Relaxed structures: Pmmn CuTe(001) on R-3c Al2O3(0001)

6 cells of CuTe(001) on 4 of Al2O3(0001), with [010] along [10-10]; the film is strained by +3.2% and −0.9% in the plane and −1.6% along its normal. The learned potential PET-MAD placed the film on the substrate, for up to three pairs of terminations. DFT then relaxed up to 6 Å on each side of the interface, with the rest of the substrate held and the rest of the film rigid, and the same atoms of each slab alone.

The interface (64 Al, 24 Cu, 96 O and 24 Te atoms), relaxed in r2SCAN+rVV10:
208
Lattice="0 8.2256 0 -9.4981 0 0 0 0 43.2" pbc="T T F"
Al -4.748 2.742 7.065
Al 0.001 2.742 7.065
Al -7.123 6.855 7.065
Al -2.374 6.855 7.065
O -6.249 0.062 7.258
O -1.5 0.062 7.258
O -8.694 1.268 7.258
O -3.945 1.268 7.258
O -6.427 2.781 7.257
O -1.678 2.781 7.257
O -8.623 4.175 7.258
O -3.874 4.175 7.258
O -6.32 5.381 7.258
O -1.571 5.381 7.258
O -8.802 6.894 7.257
O -4.053 6.894 7.257
Al -7.123 1.37 8.14
Al -2.374 1.37 8.14
Al -4.749 5.483 8.14
Al 0 5.483 8.14
Al -4.749 0 8.404
Al 0 0 8.404
Al -7.123 4.112 8.404
Al -2.374 4.112 8.404
O -7.861 0.089 9.405
O -3.112 0.089 9.405
O -5.646 1.371 9.406
O -0.896 1.371 9.406
O -7.864 2.649 9.404
O -3.115 2.649 9.404
O -5.486 4.202 9.405
O -0.737 4.202 9.405
O -8.02 5.484 9.406
O -3.271 5.484 9.406
O -5.489 6.762 9.404
O -0.74 6.762 9.404
Al -4.749 2.741 10.279
Al 0 2.741 10.279
Al -7.123 6.854 10.279
Al -2.375 6.854 10.279
Al -7.124 1.371 10.736
Al -2.375 1.371 10.736
Al -4.749 5.484 10.736
Al 0 5.484 10.736
O -8.771 1.482 11.582
O -4.022 1.482 11.582
O -6.203 2.742 11.582
O -1.454 2.742 11.582
O -8.771 4.001 11.582
O -4.022 4.001 11.582
O -6.396 5.595 11.582
O -1.647 5.595 11.582
O -8.578 6.855 11.582
O -3.829 6.855 11.582
O -6.396 8.114 11.582
O -1.647 8.114 11.582
Al -4.749 0 12.42
Al 0 0 12.42
Al -7.124 4.113 12.42
Al -2.375 4.113 12.42
Al -4.749 2.742 12.902
Al 0 2.742 12.902
Al -7.124 6.855 12.902
Al -2.375 6.855 12.902
O -8.044 0 13.741
O -3.295 0 13.741
O -5.476 1.26 13.741
O -0.727 1.26 13.741
O -7.851 2.853 13.741
O -3.102 2.853 13.741
O -5.669 4.113 13.741
O -0.92 4.113 13.741
O -7.851 5.372 13.741
O -3.102 5.372 13.741
O -5.476 6.966 13.741
O -0.727 6.966 13.741
Al -7.124 1.371 14.579
Al -2.375 1.371 14.579
Al -4.749 5.484 14.579
Al 0 5.484 14.579
Al -4.749 0 15.061
Al 0 0 15.061
Al -7.124 4.113 15.061
Al -2.375 4.113 15.061
O -6.396 0.111 15.899
O -1.647 0.111 15.899
O -8.578 1.371 15.899
O -3.829 1.371 15.899
O -6.396 2.631 15.899
O -1.647 2.631 15.899
O -8.771 4.224 15.899
O -4.022 4.224 15.899
O -6.203 5.484 15.899
O -1.454 5.484 15.899
O -8.771 6.743 15.899
O -4.022 6.743 15.899
Al -4.749 2.742 16.737
Al 0 2.742 16.737
Al -7.124 6.855 16.737
Al -2.375 6.855 16.737
Al -7.124 1.371 17.22
Al -2.375 1.371 17.22
Al -4.749 5.484 17.22
Al 0 5.484 17.22
O -5.476 1.482 18.058
O -0.727 1.482 18.058
O -8.044 2.742 18.058
O -3.295 2.742 18.058
O -5.476 4.001 18.058
O -0.727 4.001 18.058
O -7.851 5.595 18.058
O -3.102 5.595 18.058
O -5.669 6.855 18.058
O -0.92 6.855 18.058
O -7.851 8.114 18.058
O -3.102 8.114 18.058
Al 0.001 0.001 18.903
Al -7.126 4.117 18.906
Al -2.371 4.111 18.9
Al -4.752 8.223 18.901
Al -9.495 2.741 19.373
Al -4.752 2.742 19.351
Al -7.127 6.856 19.371
Al -2.372 6.855 19.363
O -6.225 0.005 20.232
O -1.475 0.004 20.232
O -8.756 1.27 20.233
O -4.016 1.288 20.242
O -1.64 2.837 20.224
O -8.594 4.119 20.234
O -3.861 4.108 20.241
O -6.387 5.387 20.232
O -1.636 5.388 20.232
O -8.765 6.946 20.237
O -4.011 6.949 20.229
O -6.378 2.83 20.252
Al -7.137 1.364 21.243
Al -2.361 1.371 21.227
Al -9.497 5.484 21.238
Al -4.755 5.487 21.228
Al -9.497 0 21.501
Al -7.139 4.119 21.506
Al -2.36 4.115 21.49
Al -4.754 8.224 21.492
O -7.933 0.091 22.401
O -3.183 0.109 22.375
O -5.63 1.299 22.393
O -0.87 1.31 22.384
O -7.836 2.703 22.383
O -3.063 2.703 22.363
O -5.565 4.224 22.393
O -0.799 4.211 22.383
O -7.999 5.43 22.402
O -3.25 5.413 22.373
O -5.443 6.814 22.369
O -0.715 6.816 22.378
Al -4.752 2.743 22.456
Al -2.395 6.855 22.604
Al -0.008 2.74 22.703
Al -7.113 6.854 22.669
Te -6.473 2.746 25.52
Te -3.307 2.747 25.545
Te -0.136 6.859 25.531
Te -0.132 2.747 25.623
Te -6.487 6.86 25.592
Te -3.312 6.86 25.566
Cu -6.441 0.69 27.148
Cu -3.33 0.686 27.149
Cu -6.442 4.805 27.148
Cu -0.151 0.693 27.163
Cu -3.33 4.809 27.15
Cu -0.149 4.802 27.162
Cu -4.914 2.749 27.722
Cu -8.17 6.862 27.748
Cu -1.65 6.862 27.731
Cu -7.883 2.748 27.771
Cu -1.882 2.748 27.787
Cu -4.853 6.861 27.801
Te -8.055 0.692 29.34
Te -1.725 0.688 29.342
Te -8.054 4.805 29.339
Te -1.725 4.81 29.341
Te -4.893 0.699 29.352
Te -4.893 4.799 29.353
Te -6.479 2.758 32.43
Te -3.313 2.758 32.43
Te -0.147 2.758 32.43
Te -6.479 6.871 32.43
Te -3.313 6.871 32.43
Te -0.147 6.871 32.43
Cu -6.467 0.703 34.029
Cu -3.301 0.703 34.029
Cu -0.135 0.703 34.029
Cu -6.467 4.816 34.029
Cu -3.301 4.816 34.029
Cu -0.135 4.816 34.029
Cu -8.057 2.75 34.606
Cu -4.891 2.75 34.606
Cu -1.725 2.75 34.606
Cu -8.057 6.863 34.606
Cu -4.891 6.863 34.606
Cu -1.725 6.863 34.606
Te -8.06 0.694 36.215
Te -4.894 0.694 36.215
Te -1.728 0.694 36.215
Te -8.06 4.807 36.215
Te -4.894 4.807 36.215
Te -1.728 4.807 36.215

The strained slab of Pmmn CuTe(001) alone (24 Cu and 24 Te atoms), relaxed in r2SCAN+rVV10:
48
Lattice="0 8.2256 0 -9.4981 0 0 0 0 24" pbc="T T F"
Te -6.48 2.763 6.702
Te -3.314 2.763 6.702
Te -0.148 2.763 6.702
Te -6.48 6.876 6.702
Te -3.314 6.876 6.702
Te -0.148 6.876 6.702
Cu -6.48 0.705 8.315
Cu -3.314 0.705 8.315
Cu -0.148 0.705 8.315
Cu -6.48 4.818 8.315
Cu -3.314 4.818 8.315
Cu -0.148 4.818 8.315
Cu -8.063 2.762 8.89
Cu -4.897 2.762 8.89
Cu -1.731 2.762 8.89
Cu -8.063 6.875 8.89
Cu -4.897 6.875 8.89
Cu -1.731 6.875 8.89
Te -8.064 0.708 10.491
Te -4.898 0.708 10.491
Te -1.732 0.708 10.491
Te -8.064 4.821 10.491
Te -4.898 4.821 10.491
Te -1.732 4.821 10.491
Te -6.476 2.769 13.513
Te -3.309 2.769 13.513
Te -0.143 2.769 13.513
Te -6.476 6.882 13.513
Te -3.309 6.882 13.513
Te -0.143 6.882 13.513
Cu -6.464 0.714 15.112
Cu -3.298 0.714 15.112
Cu -0.132 0.714 15.112
Cu -6.464 4.826 15.112
Cu -3.298 4.826 15.112
Cu -0.132 4.826 15.112
Cu -8.053 2.761 15.689
Cu -4.887 2.761 15.689
Cu -1.721 2.761 15.689
Cu -8.053 6.874 15.689
Cu -4.887 6.874 15.689
Cu -1.721 6.874 15.689
Te -8.056 0.705 17.298
Te -4.89 0.705 17.298
Te -1.724 0.705 17.298
Te -8.056 4.817 17.298
Te -4.89 4.817 17.298
Te -1.724 4.817 17.298
